Relaxed structures: amorphous Si53Mg24La23 oxynitride with 53% N

A learned potential made each cell by melting and quenching, and DFT then relaxed it at 0 K.

A cell of the glass, with its volume free (La10Mg10N30O26Si23), relaxed in r2SCAN+rVV10:
99
Lattice="10.9156 0 0 0 10.9156 0 0 0 10.9156" pbc="T T T"
Si 9.106 10.367 0.04
Si 6.908 1.432 0.232
Mg 0.884 6.534 0.176
N 8.075 9.051 0.458
O 5.739 0.299 0.687
N 8.448 0.835 0.795
O 0.836 2.117 0.823
O 0.504 4.687 0.793
N 4.423 6.07 0.796
O 9.938 6.899 0.827
Si 5.822 7.026 0.787
N 10.414 9.71 1.034
N 6.594 2.874 1.131
O 1.62 8.065 1.244
Si 1.199 9.645 1.167
Si 9.345 8.317 1.329
O 7.069 6.069 1.351
La 3.435 1.134 1.511
Mg 5.193 4.371 1.608
O 5.716 8.189 1.979
La 10.458 1.166 2.334
O 9.087 3.512 2.29
N 1.685 10.747 2.326
Si 7.544 3.116 2.51
La 6.81 10.114 2.539
O 3.796 3.296 2.593
La 3.466 7.454 2.646
Mg 10.737 4.521 2.695
O 8.925 8.21 2.911
O 6.552 4.096 3.405
N 4.716 0.434 3.74
O 7.629 1.786 3.669
La 7.505 6.451 3.699
N 1.21 3.339 3.811
Si 2.822 3.934 3.793
O 2.764 5.553 3.765
Mg 5.228 2.538 4.02
O 9.759 5.564 4.108
Mg 1.627 10.132 4.112
O 5.173 6.899 4.496
N 2.079 8.226 4.451
O 10.615 10.065 4.464
La 10.781 7.582 4.76
N 10.169 1.763 4.907
Si 8.411 1.803 5.149
N 3.889 3.69 5.173
N 7.188 8.584 5.234
Si 0.651 2.812 5.323
Si 4.238 10.806 5.262
Si 10.114 0.165 5.596
Mg 3.875 5.803 5.603
Si 5.709 7.906 5.728
Mg 9.323 4.62 5.822
N 4.584 9.188 5.834
N 8.391 0.213 5.88
Si 2.9 8.636 5.882
N 2.531 10.404 5.895
O 8.075 3.024 6.117
N 1.938 2.029 6.168
O 4.589 1.182 6.323
Si 3.57 2.612 6.418
O 0.048 3.833 6.454
Si 7.87 9.524 6.459
N 8.257 6.086 6.638
Si 1.718 0.55 6.955
N 5.562 6.727 7.017
N 2.731 7.347 6.968
N 9.395 8.815 7.02
N 0.023 0.203 7.078
N 0.006 6.605 7.147
Si 6.85 5.789 7.53
Si 9.347 7.084 7.51
O 6.946 9.635 7.831
N 3.832 3.128 7.982
Si 1.336 7.325 7.991
Mg 0.921 4.719 8.062
Si 10.403 9.799 8.117
N 2.463 0.604 8.502
La 8.932 1.899 8.521
N 0.977 9.011 8.501
La 5.163 0.05 8.655
N 6.743 4.807 8.847
Si 2.783 2.332 9.102
O 8.823 7.101 9.053
Mg 5.529 3.237 9.174
La 4.093 6.645 9.15
O 3.676 9.169 9.194
Si 2.249 9.936 9.243
N 1.386 3.205 9.338
N 1.695 6.301 9.275
N 9.48 10.536 9.312
N 6.801 1.627 9.44
Mg 7.572 8.56 9.48
O 9.821 3.372 10.102
O 6.052 7.604 10.2
O 3.886 2.081 10.299
La 8.471 5.249 10.603
Si 0.477 3.346 10.737
O 1.959 10.316 10.782

A cell of the glass, with its volume free (La10Mg11N30O27Si23), relaxed in r2SCAN+rVV10:
101
Lattice="10.9527 0 0 0 10.9527 0 0 0 10.9527" pbc="T T T"
Si 4.982 4.876 0
Si 5.125 7.803 0.061
O 7.694 2 0.215
La 7.909 6.49 0.364
N 1.069 6.647 0.526
La 7.384 10.457 0.527
O 5.195 0.204 0.724
O 10.043 0.511 0.671
Si 0.297 5.161 0.847
N 2.612 10.076 0.797
O 6.46 8.216 0.897
N 3.713 7.524 1.117
Mg 4.955 1.992 1.317
La 0.231 9.487 1.323
O 6.01 4.951 1.418
O 3.067 2.328 1.538
La 9.47 2.719 1.595
O 9.778 5.648 1.596
Si 3.244 9.034 1.975
Mg 2.664 5.74 2.197
N 0.885 4.572 2.478
Si 5.658 4.151 2.855
O 1.89 8.686 2.943
N 7.38 10.303 2.909
N 6.116 2.546 3.016
O 4.095 4.577 2.994
O 7.785 7.003 3.056
N 4.397 9.424 3.14
Mg 2.534 3.136 3.177
Si 10.52 5.502 3.17
Si 5.876 10.092 3.689
N 10.745 10.412 3.651
O 10.046 1.973 3.856
O 6.489 5.042 3.942
N 10.772 7.005 3.878
Mg 8.759 0.346 3.951
N 9.241 4.718 3.992
La 5.09 7.089 3.984
Si 7.941 5.778 4.113
Mg 8.034 8.626 4.088
N 2.618 6.588 4.205
Si 1.321 7.683 4.194
Si 0.317 0.973 4.34
N 1.917 1.512 4.365
O 5.307 0.492 4.556
Si 6.203 1.92 4.646
O 6.216 8.929 4.839
O 7.66 1.287 5.245
Si 10.716 9.759 5.272
La 3.165 10.367 5.331
N 3.071 3.757 5.42
Si 2.849 5.502 5.477
O 9.22 9.161 5.537
O 7.802 6.38 5.644
N 1.049 8.649 5.635
Si 2.227 2.343 5.866
N 5.913 3.041 5.862
La 8.954 3.233 5.899
N 10.916 0.373 5.987
N 4.483 5.75 5.98
Si 4.634 4.028 6.23
N 0.704 2.832 6.542
O 1.503 5.633 6.493
La 9.993 6.937 6.454
N 3.13 1.348 6.917
Si 0.047 1.406 7.388
Si 0.723 4.37 7.36
N 10.069 4.84 7.493
O 5.081 7.987 7.623
Mg 7.893 0.682 7.767
La 6.37 6.231 7.773
N 2.979 9.724 7.764
O 4.526 4.051 7.895
Mg 1.425 8.467 7.879
N 9.5 1.879 8.053
Si 2.595 0.375 8.275
Mg 4.738 2.14 8.448
O 10.546 8.452 8.39
O 1.682 4.202 8.637
Si 3.944 8.57 8.606
N 0.953 0.734 8.674
Mg 3.222 5.339 8.66
O 6.639 1.765 8.767
O 8.187 7.438 8.784
O 8.603 10.208 9.02
N 2.779 7.336 9.145
Mg 9.602 3.758 9.16
Si 9.17 8.664 9.224
N 3.572 0.822 9.593
Mg 10.085 0.622 9.661
O 7.736 4.197 9.658
Si 6.856 2.837 10.017
N 4.716 9.173 10.027
N 5.58 6.333 10.188
N 5.276 3.255 10.511
La 2.142 2.717 10.57
Si 2.591 6.744 10.778
Si 3.943 10.592 10.761
N 10.765 3.804 10.887
N 3.274 5.117 10.925
O 9.286 8.562 10.875

A cell of the glass, with its volume free (La10Mg10N30O26Si23), relaxed in r2SCAN+rVV10:
99
Lattice="10.8145 0 0 0 10.8145 0 0 0 10.8145" pbc="T T T"
Si 2.65 5.497 0.04
Si 6.264 1.461 0.147
N 5.169 0.193 0.279
La 2.929 1.358 0.251
Mg 5.834 6.8 0.288
N 4.349 5.398 0.412
Si 7.963 5.351 0.383
O 9.848 1.548 0.647
N 8.865 6.809 0.629
O 4.145 8.618 0.769
O 1.873 10.169 1.039
Si 8.638 2.702 1.15
La 7.829 9.502 1.244
N 7.173 1.852 1.582
N 2.149 5.316 1.672
N 6.91 5.102 1.776
O 0.556 7.482 1.878
Si 3.805 4.707 2.018
Si 9.701 7.043 2.047
N 3.922 3.062 2.194
Si 10.3 1.332 2.266
O 5.922 7.531 2.259
Si 4.606 8.545 2.312
O 1.044 1.311 2.61
N 9.464 2.819 2.733
Si 1.092 6.107 2.726
N 9.399 0.025 2.78
Mg 5.878 2.946 2.827
N 10.247 5.623 2.941
Si 6.242 6.022 3.005
Mg 1.575 10.097 2.989
O 3.295 8.079 3.147
N 9.032 8.147 3.145
N 4.503 5.635 3.318
O 5.355 9.658 3.263
Mg 7.705 0.88 3.684
O 3.145 0.074 3.828
Si 9.971 4.123 3.754
Si 9.518 9.59 3.941
La 2.644 2.357 4.085
Si 3.416 6.787 4.193
N 5.67 1.235 4.295
N 1.83 6.164 4.268
Si 4.644 10.715 4.37
N 7.009 6.245 4.524
O 0.256 9.606 4.494
N 0.612 3.695 4.562
Mg 9.151 6.653 4.667
N 6.186 3.668 4.995
N 8.266 10.024 5.036
N 8.984 4.434 5.111
Si 7.382 4.792 5.379
Si 1.544 4.859 5.511
Mg 4.652 4.937 5.455
Si 6.173 2.103 5.682
N 4.161 7.004 5.654
La 6.295 8.355 5.675
N 2.954 3.984 5.861
O 4.606 10.085 5.874
La 10.145 2.344 6.178
N 7.747 1.633 6.256
O 9.636 7.542 6.343
Mg 0.283 9.797 6.469
O 1.144 0.781 6.6
Si 8.098 10.76 6.568
N 0.832 5.517 6.937
O 5.237 1.993 7.034
O 7.236 5.089 7.063
Si 0.053 6.988 7.266
O 1.129 8.266 7.434
O 7.032 9.857 7.411
O 9.5 10.778 7.435
Mg 3.602 3.138 7.584
Mg 4.381 0.197 7.703
La 3.363 7.283 7.792
O 5.943 7.25 7.776
Si 1.383 1.181 8.198
Si 6.234 5.739 8.279
O 0.21 2.47 8.355
N 4.84 4.764 8.394
N 2.969 1.464 8.568
La 7.136 3.021 8.622
O 10.247 6.769 8.781
La 8.182 8.079 8.904
O 4.095 9.396 9.011
O 0.731 0.119 9.264
La 0.237 4.619 9.348
Mg 9.588 0.508 9.602
N 7.087 5.722 9.717
O 7.537 1.143 9.864
N 2.631 4.01 9.95
Si 4.43 4.126 9.975
O 2.014 6.671 9.959
N 5.418 2.787 10.241
N 6.458 8.605 10.388
La 0.897 8.844 10.432
Si 5.032 9.478 10.375
O 9.376 9.52 10.367
N 8.794 3.9 10.781

A cell of the glass, with its volume free (La10Mg11N30O27Si23), relaxed in r2SCAN+rVV10:
101
Lattice="10.9665 0 0 0 10.9665 0 0 0 10.9665" pbc="T T T"
O 8.988 8.53 0.058
Si 9.126 10.218 0.059
La 5.964 7.376 0.398
Mg 8.781 2.021 0.481
Si 3.391 5.102 0.516
O 2.199 6.238 0.538
Si 0.871 1.219 0.594
O 10.107 6.016 0.645
Si 10.33 7.672 0.575
O 10.786 10.734 0.679
Mg 1.619 9.574 0.834
N 8.139 0.052 1.13
N 4.375 1.733 1.091
O 2.625 3.845 1.225
Mg 8.322 5.303 1.314
O 4.768 5.41 1.341
N 7.5 3.38 1.71
Si 3.087 2.365 2.025
N 1.527 1.676 2.094
N 10.588 8.327 2.102
O 7.416 6.812 2.194
O 4.949 8.835 2.223
O 9.833 2.247 2.376
La 6.152 0.298 2.562
O 2.235 8.915 2.643
La 0.591 3.973 2.751
Si 8.606 3.126 3.044
La 9.76 10.735 3.069
La 5.705 4.308 3.327
Si 0.841 8.122 3.276
Si 3.752 9.257 3.296
O 3.594 3.007 3.432
Mg 6.217 7.884 3.455
O 3.884 10.859 3.517
N 9.233 4.636 3.617
N 1.073 6.485 3.561
La 9.135 7.157 3.87
N 7.619 9.291 3.903
N 8.054 2.059 4.321
N 5.486 6.239 4.365
N 10.934 8.925 4.485
N 4.077 8.639 4.831
O 1.528 4.311 4.993
Si 1.455 5.944 5.09
N 6.256 0.405 5.24
Mg 3.33 3.416 5.371
Si 4.464 7.06 5.355
Si 7.406 10.04 5.431
Si 6.678 2.045 5.565
N 10.655 2.095 5.638
N 5.477 3.204 5.592
Si 9.095 1.417 5.704
O 2.85 6.531 5.732
N 9.129 10.676 5.7
La 4.059 10.813 5.94
Si 10.661 9.651 5.975
O 2.546 1.86 6.244
La 9.86 4.309 6.205
O 0.225 6.205 6.153
N 1.052 10.632 6.337
Si 0.987 1.314 6.382
N 7.939 2.078 6.822
N 6.89 9.237 6.829
Mg 5.506 4.794 6.972
N 5.023 6.965 6.977
O 3.48 4.327 7.388
Mg 3.151 7.661 7.428
N 10.352 8.775 7.376
Si 6.18 7.977 7.697
Mg 0.044 7.018 7.913
O 0.953 1.578 8.115
Mg 2.827 2.548 8.135
N 7.313 4.444 8.06
Mg 8.538 9.224 8.1
O 7.582 7.178 8.188
O 3.309 9.538 8.175
Si 8.144 2.917 8.32
N 9.787 3.271 8.391
Si 2.719 4.999 8.722
N 2.031 6.618 8.702
O 9.645 5.932 8.791
La 0.674 10.211 8.801
Si 8.008 5.762 8.893
N 1.385 3.983 9.045
Si 0.219 2.733 9.097
N 5.61 8.409 9.246
O 4.115 1.887 9.367
O 9.262 10.519 9.441
Si 4.249 9.303 9.512
O 7.639 2.269 9.735
N 3.953 4.953 9.91
Mg 10.755 4.969 10.06
Si 2.04 7.303 10.263
O 4.673 10.563 10.432
La 5.826 3.416 10.548
O 7.461 5.663 10.459
N 0.625 8.171 10.484
O 3.249 8.424 10.573
N 2.129 0.372 10.707
Si 3.748 0.941 10.659
N 10.837 2.309 10.706

A cell of the glass, with its volume free (La10Mg10N30O26Si23), relaxed in r2SCAN+rVV10:
99
Lattice="10.943 0 0 0 10.943 0 0 0 10.943" pbc="T T T"
N 9.747 1.435 0.018
Mg 10.451 6.078 0.182
Si 4.183 8.452 0.498
Si 9.73 3.019 0.658
N 3.161 3.547 0.696
O 7.991 3.232 0.871
Si 4.466 2.48 1.004
N 2.573 9.109 0.985
Mg 3.206 5.566 1.104
Si 1.123 7.954 1.054
N 4.06 0.651 1.259
La 6.954 5.967 1.496
N 10.647 8.793 1.483
N 1.21 6.35 1.641
O 5.338 8.167 1.627
Mg 1.52 2.981 1.848
O 8.263 9.458 1.877
Si 2.808 10.624 1.928
N 5.626 2.979 2.139
La 10.088 0.432 2.179
N 1.506 0.68 2.233
N 10.422 2.913 2.155
Si 7.259 2.671 2.298
Si 9.329 8.313 2.571
La 6.041 10.156 2.628
O 7.639 1.127 2.742
N 8.493 6.843 2.834
N 3.453 6.447 3.101
Si 1.804 6.035 3.215
O 3.483 10.033 3.307
O 7.839 3.627 3.489
N 1.655 4.37 3.622
O 5.947 5.627 3.944
N 9.761 8.803 4.172
La 10.19 3.774 4.28
O 1.258 7.274 4.273
Mg 3.12 8.392 4.31
Si 4.44 6.093 4.416
La 1.852 0.666 4.567
O 10.492 1.234 4.636
O 3.588 2.362 4.657
O 6.593 9.439 4.786
Si 2.582 3.688 4.894
La 6.063 3.415 5.002
La 7.588 7.111 5.054
Si 10.817 7.817 5.097
La 8.693 10.796 5.122
O 4.654 7.473 5.247
N 3.674 4.896 5.485
O 1.433 2.945 5.816
N 10.029 6.498 5.771
N 3.199 9.857 5.961
O 0.573 8.957 6.072
Mg 5.096 9.073 6.231
N 8.797 4.093 6.316
N 7.302 1.665 6.649
N 5.882 5.074 6.857
Si 1.848 9.555 6.895
Si 9.516 5.507 7.034
Si 4.24 4.774 7.13
Mg 0.618 1.943 7.234
O 8.392 10.208 7.196
O 1.372 0.159 7.373
La 3.899 0.991 7.356
Si 8.32 2.88 7.424
O 3.979 3.203 7.592
Si 7.249 0.295 7.684
N 5.758 10.43 7.828
N 8.214 6.298 7.909
O 10.72 4.948 8.038
Si 6.929 5.076 8.174
N 9.801 2.181 8.261
O 4.987 7.969 8.302
O 2.002 8.712 8.263
N 3.542 5.593 8.456
N 7.536 3.632 8.708
O 1.313 2.943 8.842
Si 10.776 3.616 9.042
Si 5.776 9.229 9.027
Mg 2.117 6.967 9.084
O 7.7 0.783 9.243
Si 4.704 6.569 9.241
Si 7.759 6.993 9.439
O 7.269 8.626 9.403
O 3.123 0.475 9.5
Si 9.358 0.896 9.456
Mg 3.132 3.467 9.519
O 9.867 10.274 9.494
N 6.283 5.992 9.565
La 1.174 10.184 9.884
Mg 6.982 2.506 10.168
N 5.115 1.969 10.352
O 0.82 7.614 10.378
N 4.968 9.723 10.448
Si 4.407 0.436 10.539
N 10.374 4.154 10.557
N 3.816 7.024 10.62
N 8.653 6.934 10.824
Mg 8.987 8.963 10.867

A cell of the glass, with its volume free (La10Mg11N30O27Si23), relaxed in r2SCAN+rVV10:
101
Lattice="10.9383 0 0 0 10.9383 0 0 0 10.9383" pbc="T T T"
Si 7.071 2.378 0.047
Si 5.406 5.083 0.018
O 10.139 10.246 0.181
N 6.002 1.122 0.266
Mg 2.327 5.51 0.265
O 2.324 7.553 0.524
N 0.465 4.583 0.653
N 6.646 5.966 0.753
Si 10.11 8.635 0.792
N 8.477 8.038 1.018
La 3.278 1.258 1.209
N 4.133 4.908 1.185
O 7.879 2.837 1.469
O 2.105 10.024 1.514
Si 5.021 9.717 1.621
O 1.14 2.187 1.678
O 6.654 9.602 1.758
Si 2.623 8.496 1.857
Si 0.857 3.794 2.092
N 4.31 8.274 2.11
Mg 5.393 6.597 2.349
N 10.516 8.912 2.399
Si 7.711 8.615 2.582
Si 3.916 4.285 2.796
La 8.921 5.439 2.783
N 4.456 10.816 2.806
La 0.378 0.117 2.904
O 2.209 4.372 2.911
N 4.464 2.716 3.028
Si 7.921 2.333 3.066
O 10.646 3.75 3.205
O 7.138 7.187 3.201
O 0.044 6.396 3.297
N 2.05 8.032 3.447
N 9.204 1.211 3.496
N 6.727 1.245 3.64
Si 0.318 7.988 3.555
Si 5.024 1.211 3.668
Mg 3.874 8.988 4.03
N 7.984 3.673 4.111
N 4.366 5.445 4.072
Mg 1.891 5.957 4.093
N 8.004 9.466 4.056
Si 7.995 0.209 4.256
O 1.991 0.699 4.388
Mg 9.941 2.793 4.684
O 5.185 7.921 5.142
O 8.976 6.201 5.181
Mg 7.304 7.293 5.205
N 10.781 8.393 5.195
La 5.907 3.529 5.255
N 4.66 1.144 5.363
Si 3.073 0.544 5.58
Si 4.685 6.384 5.562
O 0.763 5.949 5.79
Si 10.312 6.854 5.784
O 3.395 9.826 5.762
O 8 0.312 5.949
O 6.148 5.834 6.156
Mg 9.327 9.653 6.17
La 5.859 10.018 6.443
N 10.683 2.449 6.503
N 3.503 6.337 6.784
O 7.819 8.221 6.902
La 1.826 8.475 6.882
N 2.306 0.942 7.032
Si 0.572 1.156 7.211
O 10.806 10.61 7.153
O 10.129 7.1 7.45
O 6.43 3.544 7.601
La 0.972 4.46 7.574
La 8.537 2.542 7.748
O 2.898 3.345 8.092
Mg 6.602 5.546 8.136
Si 8.758 7.759 8.22
Si 2.548 1.768 8.528
Si 3.669 6.473 8.505
O 4.099 8.124 8.639
N 5.612 10.482 8.695
Mg 4.785 3.399 8.825
O 9.154 9.246 8.756
N 0.866 1.481 8.972
O 10.075 4.09 8.968
O 1.532 9.083 9.136
N 2.049 6.377 9.17
Mg 10.881 10.197 9.217
N 4.82 5.492 9.339
N 8.245 6.516 9.307
N 3.801 1.609 9.647
Si 5.083 9.04 9.593
N 8.291 1.846 9.918
Si 5.007 0.493 9.987
Si 1.412 7.73 10.048
Mg 10.116 5.719 10.122
N 6.456 8.3 10.052
O 6.136 3.644 10.458
La 7.771 10.307 10.502
N 10.79 7.576 10.611
La 10.467 2.461 10.687
Si 7.412 7.144 10.749
N 4.464 10.02 10.921
